Relaxed structures from a DFT study of Si2H6 adsorbed on Ir(111), with a quarter layer of O in fcc hollows (2×2)

They can include metastable forms and reference structures, such as a clean host or a free molecule. Learned potentials proposed many of the starting structures, and made any amorphous part.

A slab (H6Ir64O4Si2), relaxed in r2SCAN+rVV10 with the first 32 atoms held:
76
Lattice="10.8437 0 0 -5.4218 9.3909 0 0 0 29" pbc="T T F"
Ir 0 1.565 5
Ir 2.711 1.565 5
Ir 5.422 1.565 5
Ir 8.133 1.565 5
Ir -1.355 3.913 5
Ir 1.355 3.913 5
Ir 4.066 3.913 5
Ir 6.777 3.913 5
Ir -2.711 6.261 5
Ir 0 6.261 5
Ir 2.711 6.261 5
Ir 5.422 6.261 5
Ir -4.066 8.608 5
Ir -1.355 8.608 5
Ir 1.355 8.608 5
Ir 4.066 8.608 5
Ir 1.355 0.783 7.213
Ir 4.066 0.783 7.213
Ir 6.777 0.783 7.213
Ir 9.488 0.783 7.213
Ir 0 3.13 7.213
Ir 2.711 3.13 7.213
Ir 5.422 3.13 7.213
Ir 8.133 3.13 7.213
Ir -1.355 5.478 7.213
Ir 1.355 5.478 7.213
Ir 4.066 5.478 7.213
Ir 6.777 5.478 7.213
Ir -2.711 7.826 7.213
Ir 0 7.826 7.213
Ir 2.711 7.826 7.213
Ir 5.422 7.826 7.213
Ir 0.005 0.002 9.378
Ir 8.131 0.001 9.381
Ir 6.786 2.348 9.396
Ir -1.352 2.355 9.394
Ir 1.35 2.351 9.409
Ir 4.067 2.351 9.379
Ir -2.696 4.687 9.391
Ir -0.005 4.689 9.394
Ir 2.712 4.69 9.378
Ir 5.428 4.689 9.387
Ir -4.058 7.041 9.387
Ir -1.351 7.036 9.396
Ir 1.354 7.044 9.381
Ir 4.069 7.042 9.393
Ir -2.713 9.389 9.379
Ir 0.007 9.387 9.376
Ir 0.06 1.549 11.639
Ir 2.685 1.58 11.622
Ir 5.465 1.593 11.628
Ir 8.068 1.587 11.626
Ir 6.763 3.84 11.627
Ir 1.399 3.87 11.639
Ir 4.066 3.914 11.558
Ir -2.655 6.309 11.627
Ir -0.051 6.306 11.626
Ir 2.766 6.299 11.629
Ir 5.343 6.306 11.627
Ir 4.06 8.542 11.629
Ir -4.067 8.608 11.557
Ir -1.358 8.558 11.628
Ir 1.353 8.61 11.556
Ir -1.389 3.933 11.739
H -0.051 3.159 12.63
O 9.455 0.748 12.849
O 1.369 5.525 12.849
O 6.742 5.499 12.815
O 4.077 0.776 12.86
Si -1.702 4.117 14.126
H 7.866 3.473 14.553
H -1.78 5.546 14.552
H 0.122 1.665 15.077
H 1.337 3.747 15.069
Si 0.027 3.118 15.376
H -0.276 3.3 16.821

A slab (H6Ir64O4Si2), relaxed in r2SCAN+rVV10 with the first 32 atoms held:
76
Lattice="10.8437 0 0 -5.4218 9.3909 0 0 0 29" pbc="T T F"
Ir 0 1.565 5
Ir 2.711 1.565 5
Ir 5.422 1.565 5
Ir 8.133 1.565 5
Ir -1.355 3.913 5
Ir 1.355 3.913 5
Ir 4.066 3.913 5
Ir 6.777 3.913 5
Ir -2.711 6.261 5
Ir 0 6.261 5
Ir 2.711 6.261 5
Ir 5.422 6.261 5
Ir -4.066 8.608 5
Ir -1.355 8.608 5
Ir 1.355 8.608 5
Ir 4.066 8.608 5
Ir 1.355 0.783 7.213
Ir 4.066 0.783 7.213
Ir 6.777 0.783 7.213
Ir 9.488 0.783 7.213
Ir 0 3.13 7.213
Ir 2.711 3.13 7.213
Ir 5.422 3.13 7.213
Ir 8.133 3.13 7.213
Ir -1.355 5.478 7.213
Ir 1.355 5.478 7.213
Ir 4.066 5.478 7.213
Ir 6.777 5.478 7.213
Ir -2.711 7.826 7.213
Ir 0 7.826 7.213
Ir 2.711 7.826 7.213
Ir 5.422 7.826 7.213
Ir 0.003 0.001 9.369
Ir 2.722 0 9.377
Ir 1.371 2.345 9.42
Ir 6.773 2.341 9.408
Ir -1.353 2.351 9.378
Ir 4.067 2.364 9.407
Ir -2.701 4.687 9.378
Ir 0.015 4.697 9.411
Ir 2.709 4.699 9.393
Ir 5.414 4.688 9.384
Ir -4.057 7.04 9.368
Ir -1.346 7.048 9.421
Ir 1.362 7.036 9.403
Ir 4.073 7.04 9.39
Ir 0.015 9.378 9.401
Ir 2.705 9.381 9.386
Ir -1.375 3.898 11.541
Ir 2.766 6.291 11.533
Ir 0.024 1.527 11.597
Ir 2.689 1.54 11.613
Ir 5.449 1.582 11.632
Ir 8.099 1.584 11.626
Ir 6.779 3.872 11.621
Ir -2.725 6.294 11.6
Ir 5.417 6.289 11.606
Ir -4.068 8.603 11.559
Ir -1.393 8.592 11.615
Ir 4.1 8.587 11.612
Ir 1.285 3.857 11.717
Ir -0.069 6.227 11.711
Ir 4.071 3.934 11.782
Ir 1.382 8.6 11.771
O 4.073 0.781 12.909
O 9.492 0.785 12.895
O 6.784 5.475 12.892
H 0.776 3.636 13.224
H 4.66 3.763 13.248
H -0.519 5.923 13.223
H 1.499 9.212 13.232
Si 2.617 4.461 13.565
Si 1.124 7.076 13.559
O 2.232 5.975 14.17
H 2.743 3.648 14.79
H 0.489 7.598 14.784

A slab (H6Ir64O4Si2), relaxed in r2SCAN+rVV10 with the first 32 atoms held:
76
Lattice="10.8437 0 0 -5.4218 9.3909 0 0 0 29" pbc="T T F"
Ir 0 1.565 5
Ir 2.711 1.565 5
Ir 5.422 1.565 5
Ir 8.133 1.565 5
Ir -1.355 3.913 5
Ir 1.355 3.913 5
Ir 4.066 3.913 5
Ir 6.777 3.913 5
Ir -2.711 6.261 5
Ir 0 6.261 5
Ir 2.711 6.261 5
Ir 5.422 6.261 5
Ir -4.066 8.608 5
Ir -1.355 8.608 5
Ir 1.355 8.608 5
Ir 4.066 8.608 5
Ir 1.355 0.783 7.213
Ir 4.066 0.783 7.213
Ir 6.777 0.783 7.213
Ir 9.488 0.783 7.213
Ir 0 3.13 7.213
Ir 2.711 3.13 7.213
Ir 5.422 3.13 7.213
Ir 8.133 3.13 7.213
Ir -1.355 5.478 7.213
Ir 1.355 5.478 7.213
Ir 4.066 5.478 7.213
Ir 6.777 5.478 7.213
Ir -2.711 7.826 7.213
Ir 0 7.826 7.213
Ir 2.711 7.826 7.213
Ir 5.422 7.826 7.213
Ir 0.004 0 9.371
Ir 2.706 0.004 9.38
Ir 8.127 -0.001 9.374
Ir 6.782 2.346 9.396
Ir -1.35 2.355 9.396
Ir 1.355 2.362 9.438
Ir 4.063 2.353 9.377
Ir -2.701 4.685 9.385
Ir -0.001 4.688 9.425
Ir 2.712 4.691 9.39
Ir 5.423 4.684 9.381
Ir -4.059 7.035 9.379
Ir -1.354 7.032 9.396
Ir 1.355 7.039 9.377
Ir 4.073 7.034 9.382
Ir 0.003 9.386 9.372
Ir 1.348 8.602 11.546
Ir 0.022 1.518 11.608
Ir 2.684 1.505 11.618
Ir 5.45 1.575 11.626
Ir 8.049 1.567 11.622
Ir 6.745 3.832 11.618
Ir 4.068 3.91 11.591
Ir -2.66 6.292 11.628
Ir -0.076 6.318 11.628
Ir 2.786 6.322 11.603
Ir 5.358 6.288 11.617
Ir -1.362 8.549 11.629
Ir 4.067 8.533 11.614
Ir -4.074 8.587 11.558
Ir 1.357 3.825 11.81
Ir -1.394 3.886 11.77
H 2.815 3.481 12.782
O 6.757 5.483 12.826
O 1.386 5.633 12.829
O 4.09 0.743 12.886
O 9.412 0.712 12.856
H -1.903 3.994 13.291
Si -0.054 3.405 13.688
H 0.574 0.31 14.586
H 0.044 4.574 14.614
Si -0.005 1.552 15.149
H 9.479 1.32 15.698
H 0.876 2.03 16.251

A slab (H6Ir64O4Si2), relaxed in r2SCAN+rVV10 with the first 32 atoms held:
76
Lattice="10.8437 0 0 -5.4218 9.3909 0 0 0 29" pbc="T T F"
Ir 0 1.565 5
Ir 2.711 1.565 5
Ir 5.422 1.565 5
Ir 8.133 1.565 5
Ir -1.355 3.913 5
Ir 1.355 3.913 5
Ir 4.066 3.913 5
Ir 6.777 3.913 5
Ir -2.711 6.261 5
Ir 0 6.261 5
Ir 2.711 6.261 5
Ir 5.422 6.261 5
Ir -4.066 8.608 5
Ir -1.355 8.608 5
Ir 1.355 8.608 5
Ir 4.066 8.608 5
Ir 1.355 0.783 7.213
Ir 4.066 0.783 7.213
Ir 6.777 0.783 7.213
Ir 9.488 0.783 7.213
Ir 0 3.13 7.213
Ir 2.711 3.13 7.213
Ir 5.422 3.13 7.213
Ir 8.133 3.13 7.213
Ir -1.355 5.478 7.213
Ir 1.355 5.478 7.213
Ir 4.066 5.478 7.213
Ir 6.777 5.478 7.213
Ir -2.711 7.826 7.213
Ir 0 7.826 7.213
Ir 2.711 7.826 7.213
Ir 5.422 7.826 7.213
Ir 0.009 0.002 9.379
Ir 8.135 0.002 9.382
Ir 1.353 2.349 9.396
Ir 4.071 2.349 9.38
Ir -1.351 2.355 9.393
Ir 6.79 2.352 9.412
Ir -2.701 4.69 9.389
Ir -0.009 4.686 9.397
Ir 2.712 4.69 9.384
Ir 5.427 4.69 9.381
Ir -4.055 7.043 9.383
Ir -1.351 7.035 9.396
Ir 1.357 7.042 9.385
Ir 4.072 7.042 9.393
Ir -2.71 9.389 9.379
Ir 0.01 9.388 9.377
Ir 8.075 1.548 11.637
Ir 0.06 1.584 11.625
Ir 2.664 1.594 11.632
Ir 5.448 1.58 11.621
Ir 1.367 3.845 11.625
Ir 4.067 3.912 11.558
Ir 6.727 3.864 11.64
Ir -2.656 6.309 11.629
Ir -0.054 6.305 11.623
Ir 2.79 6.306 11.628
Ir 5.367 6.301 11.629
Ir 4.076 8.543 11.628
Ir -4.06 8.611 11.553
Ir -1.35 8.554 11.629
Ir 1.359 8.607 11.561
Ir -1.321 3.931 11.737
H 8.189 3.165 12.628
O 1.391 5.5 12.818
O 6.766 5.522 12.846
O 9.519 0.746 12.853
O 4.058 0.774 12.857
Si -1.02 4.109 14.127
H -0.944 5.538 14.547
H 0.256 3.465 14.556
H 7.983 1.665 15.073
H 6.788 3.759 15.074
Si 8.092 3.115 15.378
H 8.396 3.29 16.823

A slab (H6Ir64O4Si2), relaxed in r2SCAN+rVV10 with the first 32 atoms held:
76
Lattice="10.8437 0 0 -5.4218 9.3909 0 0 0 29" pbc="T T F"
Ir 0 1.565 5
Ir 2.711 1.565 5
Ir 5.422 1.565 5
Ir 8.133 1.565 5
Ir -1.355 3.913 5
Ir 1.355 3.913 5
Ir 4.066 3.913 5
Ir 6.777 3.913 5
Ir -2.711 6.261 5
Ir 0 6.261 5
Ir 2.711 6.261 5
Ir 5.422 6.261 5
Ir -4.066 8.608 5
Ir -1.355 8.608 5
Ir 1.355 8.608 5
Ir 4.066 8.608 5
Ir 1.355 0.783 7.213
Ir 4.066 0.783 7.213
Ir 6.777 0.783 7.213
Ir 9.488 0.783 7.213
Ir 0 3.13 7.213
Ir 2.711 3.13 7.213
Ir 5.422 3.13 7.213
Ir 8.133 3.13 7.213
Ir -1.355 5.478 7.213
Ir 1.355 5.478 7.213
Ir 4.066 5.478 7.213
Ir 6.777 5.478 7.213
Ir -2.711 7.826 7.213
Ir 0 7.826 7.213
Ir 2.711 7.826 7.213
Ir 5.422 7.826 7.213
Ir 2.709 0.001 9.381
Ir 5.427 0.002 9.378
Ir 1.364 2.348 9.396
Ir -1.355 2.351 9.379
Ir 4.069 2.355 9.394
Ir 6.772 2.351 9.409
Ir 0.006 4.689 9.387
Ir 2.725 4.687 9.391
Ir 5.417 4.689 9.394
Ir 8.133 4.69 9.378
Ir -1.352 7.042 9.393
Ir 1.364 7.041 9.387
Ir 4.071 7.035 9.396
Ir 6.775 7.044 9.381
Ir -5.415 9.387 9.376
Ir 2.709 9.389 9.379
Ir 5.481 1.549 11.639
Ir 0.043 1.593 11.628
Ir 2.646 1.586 11.626
Ir 8.107 1.58 11.622
Ir 1.341 3.84 11.627
Ir -1.355 3.914 11.558
Ir 6.821 3.87 11.639
Ir -2.656 6.299 11.628
Ir -0.078 6.306 11.627
Ir 2.767 6.309 11.627
Ir 5.371 6.306 11.625
Ir -1.362 8.542 11.629
Ir -4.069 8.61 11.556
Ir 1.355 8.608 11.557
Ir 4.064 8.557 11.628
Ir 4.033 3.932 11.739
H 5.37 3.16 12.63
O 4.033 0.747 12.849
O 1.32 5.499 12.815
O 6.791 5.525 12.849
O 9.499 0.776 12.86
Si 3.718 4.116 14.126
H 2.438 3.479 14.552
H 3.647 5.545 14.552
H 5.521 1.652 15.089
H 6.755 3.724 15.065
Si 5.439 3.107 15.378
H 5.142 3.303 16.823

A slab (H6Ir64O4Si2), relaxed in r2SCAN+rVV10 with the first 32 atoms held:
76
Lattice="10.8437 0 0 -5.4218 9.3909 0 0 0 29" pbc="T T F"
Ir 0 1.565 5
Ir 2.711 1.565 5
Ir 5.422 1.565 5
Ir 8.133 1.565 5
Ir -1.355 3.913 5
Ir 1.355 3.913 5
Ir 4.066 3.913 5
Ir 6.777 3.913 5
Ir -2.711 6.261 5
Ir 0 6.261 5
Ir 2.711 6.261 5
Ir 5.422 6.261 5
Ir -4.066 8.608 5
Ir -1.355 8.608 5
Ir 1.355 8.608 5
Ir 4.066 8.608 5
Ir 1.355 0.783 7.213
Ir 4.066 0.783 7.213
Ir 6.777 0.783 7.213
Ir 9.488 0.783 7.213
Ir 0 3.13 7.213
Ir 2.711 3.13 7.213
Ir 5.422 3.13 7.213
Ir 8.133 3.13 7.213
Ir -1.355 5.478 7.213
Ir 1.355 5.478 7.213
Ir 4.066 5.478 7.213
Ir 6.777 5.478 7.213
Ir -2.711 7.826 7.213
Ir 0 7.826 7.213
Ir 2.711 7.826 7.213
Ir 5.422 7.826 7.213
Ir 2.709 0.001 9.381
Ir 5.427 0.002 9.378
Ir 1.364 2.348 9.396
Ir -1.355 2.351 9.379
Ir 4.069 2.355 9.394
Ir 6.772 2.351 9.409
Ir 0.006 4.689 9.387
Ir 2.725 4.687 9.391
Ir 5.417 4.689 9.394
Ir 8.133 4.69 9.378
Ir -1.353 7.042 9.393
Ir 1.364 7.041 9.387
Ir 4.071 7.035 9.396
Ir 6.775 7.044 9.381
Ir -5.415 9.387 9.376
Ir 2.709 9.389 9.379
Ir 5.481 1.549 11.639
Ir 0.043 1.593 11.628
Ir 2.646 1.586 11.626
Ir 8.107 1.58 11.622
Ir 1.341 3.84 11.627
Ir -1.355 3.913 11.558
Ir 6.821 3.87 11.639
Ir -2.656 6.299 11.629
Ir -0.079 6.306 11.627
Ir 2.767 6.309 11.627
Ir 5.371 6.306 11.626
Ir -1.362 8.542 11.629
Ir -4.069 8.61 11.556
Ir 1.355 8.608 11.557
Ir 4.064 8.557 11.628
Ir 4.032 3.932 11.739
H 5.371 3.161 12.63
O 4.033 0.748 12.849
O 1.32 5.499 12.815
O 6.791 5.524 12.849
O 9.499 0.776 12.86
Si 3.715 4.112 14.126
H 2.437 3.47 14.55
H 3.639 5.54 14.551
H 5.54 1.659 15.076
H 6.751 3.744 15.072
Si 5.442 3.111 15.377
H 5.136 3.291 16.822

A slab (H6Ir64O4Si2), relaxed in rev-vdW-DF2 with the first 32 atoms held:
76
Lattice="10.9141 0 0 -5.4571 9.4519 0 0 0 29.1885" pbc="T T F"
Ir 0 1.575 5.033
Ir 2.729 1.575 5.033
Ir 5.457 1.575 5.033
Ir 8.186 1.575 5.033
Ir -1.364 3.938 5.033
Ir 1.364 3.938 5.033
Ir 4.092 3.938 5.033
Ir 6.821 3.938 5.033
Ir -2.729 6.302 5.033
Ir 0 6.302 5.033
Ir 2.729 6.302 5.033
Ir 5.457 6.302 5.033
Ir -4.092 8.664 5.033
Ir -1.364 8.664 5.033
Ir 1.364 8.664 5.033
Ir 4.092 8.664 5.033
Ir 1.364 0.788 7.26
Ir 4.092 0.788 7.26
Ir 6.821 0.788 7.26
Ir 9.55 0.788 7.26
Ir 0 3.15 7.26
Ir 2.729 3.15 7.26
Ir 5.457 3.15 7.26
Ir 8.186 3.15 7.26
Ir -1.364 5.514 7.26
Ir 1.364 5.514 7.26
Ir 4.092 5.514 7.26
Ir 6.821 5.514 7.26
Ir -2.729 7.877 7.26
Ir 0 7.877 7.26
Ir 2.729 7.877 7.26
Ir 5.457 7.877 7.26
Ir 0.002 0.003 9.432
Ir 2.739 0.001 9.44
Ir -1.363 2.366 9.441
Ir -2.72 4.719 9.44
Ir 5.449 4.72 9.445
Ir -4.085 7.086 9.431
Ir 2.722 9.442 9.448
Ir 1.379 2.362 9.485
Ir 4.093 2.382 9.469
Ir 6.817 2.357 9.474
Ir 0.016 4.729 9.472
Ir 2.726 4.729 9.455
Ir -1.355 7.095 9.485
Ir 1.368 7.083 9.463
Ir 4.102 7.088 9.452
Ir 0.015 9.44 9.464
Ir -1.387 3.925 11.617
Ir 2.782 6.333 11.605
Ir -4.095 8.66 11.634
Ir 0.023 1.538 11.671
Ir 2.708 1.551 11.687
Ir 5.483 1.593 11.705
Ir 8.155 1.595 11.698
Ir 6.824 3.9 11.694
Ir -2.744 6.335 11.674
Ir 5.451 6.331 11.68
Ir -1.402 8.65 11.689
Ir 4.125 8.643 11.686
Ir 1.293 3.885 11.789
Ir 4.097 3.961 11.85
Ir -0.07 6.269 11.784
Ir 1.39 8.658 11.837
O 4.1 0.787 12.997
O 9.554 0.789 12.982
O 6.827 5.512 12.979
H 0.727 3.636 13.282
H 4.725 3.767 13.311
H -0.57 5.93 13.285
H 1.502 9.316 13.295
Si 2.631 4.494 13.649
Si 1.133 7.12 13.643
O 2.224 6.003 14.291
H 2.764 3.662 14.872
H 0.488 7.659 14.867

A slab (H6Ir64O4Si2), relaxed in vdW-DF2 with the first 32 atoms held:
76
Lattice="11.2731 0 0 -5.6365 9.7628 0 0 0 30.1484" pbc="T T F"
Ir 0 1.627 5.198
Ir 2.818 1.627 5.198
Ir 5.637 1.627 5.198
Ir 8.455 1.627 5.198
Ir -1.409 4.068 5.198
Ir 1.409 4.068 5.198
Ir 4.227 4.068 5.198
Ir 7.045 4.068 5.198
Ir -2.818 6.509 5.198
Ir 0 6.509 5.198
Ir 2.818 6.509 5.198
Ir 5.637 6.509 5.198
Ir -4.227 8.949 5.198
Ir -1.409 8.949 5.198
Ir 1.409 8.949 5.198
Ir 4.227 8.949 5.198
Ir 1.409 0.814 7.499
Ir 4.227 0.814 7.499
Ir 7.045 0.814 7.499
Ir 9.864 0.814 7.499
Ir 0 3.254 7.499
Ir 2.818 3.254 7.499
Ir 5.637 3.254 7.499
Ir 8.455 3.254 7.499
Ir -1.409 5.695 7.499
Ir 1.409 5.695 7.499
Ir 4.227 5.695 7.499
Ir 7.045 5.695 7.499
Ir -2.818 8.136 7.499
Ir 0 8.136 7.499
Ir 2.818 8.136 7.499
Ir 5.637 8.136 7.499
Ir 0.004 0.005 9.732
Ir 2.834 0.003 9.739
Ir -1.409 2.443 9.742
Ir -2.808 4.872 9.741
Ir 5.627 4.871 9.749
Ir -4.216 7.316 9.73
Ir 4.234 7.321 9.745
Ir 1.425 2.449 9.791
Ir 7.031 2.432 9.777
Ir 4.223 2.462 9.775
Ir 0.015 4.885 9.783
Ir 2.814 4.881 9.761
Ir -1.394 7.327 9.791
Ir 1.41 7.314 9.771
Ir 0.018 9.745 9.768
Ir 2.807 9.753 9.752
Ir -1.439 4.045 11.978
Ir 2.885 6.548 11.957
Ir -4.23 8.941 12.006
Ir 0.073 1.589 12.067
Ir 2.758 1.619 12.076
Ir 5.683 1.66 12.116
Ir 8.366 1.665 12.106
Ir 7.031 3.977 12.105
Ir -2.808 6.585 12.07
Ir 5.593 6.557 12.074
Ir -1.452 8.893 12.084
Ir 4.262 8.886 12.084
Ir 1.319 4.001 12.246
Ir -0.089 6.466 12.234
Ir 4.209 4.115 12.341
Ir 1.453 8.914 12.323
O 4.231 0.811 13.336
O 9.861 0.832 13.306
O 7.06 5.686 13.304
H 0.747 3.779 13.745
H -0.567 6.103 13.74
H 4.863 3.936 13.796
H 1.589 9.576 13.779
Si 2.672 4.649 14.129
Si 1.147 7.317 14.117
O 2.238 6.173 14.733
H 0.518 7.845 15.34
H 2.806 3.845 15.357

A slab (H6Ir64O4Si2), relaxed in RPBE with the first 32 atoms held:
76
Lattice="10.9911 0 0 -5.4956 9.5186 0 0 0 29.3944" pbc="T T F"
Ir 0 1.586 5.068
Ir 2.748 1.586 5.068
Ir 5.496 1.586 5.068
Ir 8.244 1.586 5.068
Ir -1.373 3.966 5.068
Ir 1.373 3.966 5.068
Ir 4.121 3.966 5.068
Ir 6.869 3.966 5.068
Ir -2.748 6.346 5.068
Ir 0 6.346 5.068
Ir 2.748 6.346 5.068
Ir 5.496 6.346 5.068
Ir -4.121 8.725 5.068
Ir -1.373 8.725 5.068
Ir 1.373 8.725 5.068
Ir 4.121 8.725 5.068
Ir 1.373 0.794 7.311
Ir 4.121 0.794 7.311
Ir 6.869 0.794 7.311
Ir 9.617 0.794 7.311
Ir 0 3.173 7.311
Ir 2.748 3.173 7.311
Ir 5.496 3.173 7.311
Ir 8.244 3.173 7.311
Ir -1.373 5.553 7.311
Ir 1.373 5.553 7.311
Ir 4.121 5.553 7.311
Ir 6.869 5.553 7.311
Ir -2.748 7.932 7.311
Ir 0 7.932 7.311
Ir 2.748 7.932 7.311
Ir 5.496 7.932 7.311
Ir 0.001 0.003 9.495
Ir 2.759 0.001 9.503
Ir -1.373 2.383 9.503
Ir 4.121 2.4 9.534
Ir 6.864 2.373 9.54
Ir -2.739 4.752 9.502
Ir 0.016 4.763 9.539
Ir 2.744 4.765 9.518
Ir 5.486 4.752 9.508
Ir -4.113 7.135 9.494
Ir 1.38 7.131 9.527
Ir 4.131 7.137 9.517
Ir 0.016 9.505 9.528
Ir 2.74 9.508 9.511
Ir 1.389 2.379 9.551
Ir -1.363 7.144 9.551
Ir 0.02 1.546 11.749
Ir -1.397 3.951 11.691
Ir 2.802 6.376 11.688
Ir -4.126 8.72 11.707
Ir 2.727 1.558 11.763
Ir 5.519 1.602 11.787
Ir 8.211 1.604 11.78
Ir 6.87 3.927 11.775
Ir -2.767 6.378 11.752
Ir 5.493 6.373 11.758
Ir -1.415 8.712 11.766
Ir 4.155 8.705 11.763
Ir 1.3 3.908 11.884
Ir 4.123 3.991 11.945
Ir -0.075 6.313 11.879
Ir 1.402 8.713 11.933
O 4.124 0.79 13.087
O 9.624 0.795 13.074
O 6.878 5.551 13.072
H 0.781 3.659 13.391
H 4.72 3.811 13.417
H -0.555 6.015 13.392
H 1.514 9.334 13.401
Si 2.643 4.536 13.749
Si 1.149 7.156 13.742
O 2.232 6.038 14.431
H 2.787 3.697 14.97
H 0.505 7.709 14.964

A slab (Ir64O4), relaxed in RPBE with the first 32 atoms held:
68
Lattice="10.9911 0 0 -5.4956 9.5186 0 0 0 29.3944" pbc="T T F"
Ir 0 1.586 5.068
Ir 2.748 1.586 5.068
Ir 5.496 1.586 5.068
Ir 8.244 1.586 5.068
Ir -1.373 3.966 5.068
Ir 1.373 3.966 5.068
Ir 4.121 3.966 5.068
Ir 6.869 3.966 5.068
Ir -2.748 6.346 5.068
Ir 0 6.346 5.068
Ir 2.748 6.346 5.068
Ir 5.496 6.346 5.068
Ir -4.121 8.725 5.068
Ir -1.373 8.725 5.068
Ir 1.373 8.725 5.068
Ir 4.121 8.725 5.068
Ir 1.373 0.794 7.311
Ir 4.121 0.794 7.311
Ir 6.869 0.794 7.311
Ir 9.617 0.794 7.311
Ir 0 3.173 7.311
Ir 2.748 3.173 7.311
Ir 5.496 3.173 7.311
Ir 8.244 3.173 7.311
Ir -1.373 5.553 7.311
Ir 1.373 5.553 7.311
Ir 4.121 5.553 7.311
Ir 6.869 5.553 7.311
Ir -2.748 7.932 7.311
Ir 0 7.932 7.311
Ir 2.748 7.932 7.311
Ir 5.496 7.932 7.311
Ir -1.37 2.381 9.507
Ir 1.378 2.378 9.528
Ir 4.126 2.381 9.507
Ir 6.873 2.378 9.528
Ir -2.74 4.755 9.503
Ir 0.001 4.755 9.507
Ir 2.756 4.755 9.503
Ir 5.497 4.755 9.507
Ir -4.118 7.14 9.507
Ir -1.371 7.137 9.527
Ir 1.378 7.14 9.507
Ir 4.125 7.137 9.527
Ir -5.488 9.514 9.503
Ir -2.747 9.515 9.507
Ir 0.008 9.514 9.503
Ir 2.748 9.515 9.507
Ir -1.372 3.966 11.711
Ir 4.123 3.966 11.711
Ir -4.121 8.725 11.71
Ir 1.375 8.725 11.711
Ir 0.057 1.62 11.787
Ir 2.687 1.621 11.79
Ir 5.552 1.62 11.787
Ir 8.182 1.621 11.79
Ir 1.374 3.901 11.787
Ir 6.869 3.901 11.787
Ir -2.691 6.379 11.787
Ir -0.061 6.381 11.79
Ir 2.804 6.379 11.787
Ir 5.435 6.381 11.79
Ir -1.374 8.66 11.787
Ir 4.121 8.66 11.787
O 4.121 0.794 13.013
O 9.617 0.794 13.013
O 1.373 5.552 13.014
O 6.868 5.553 13.013
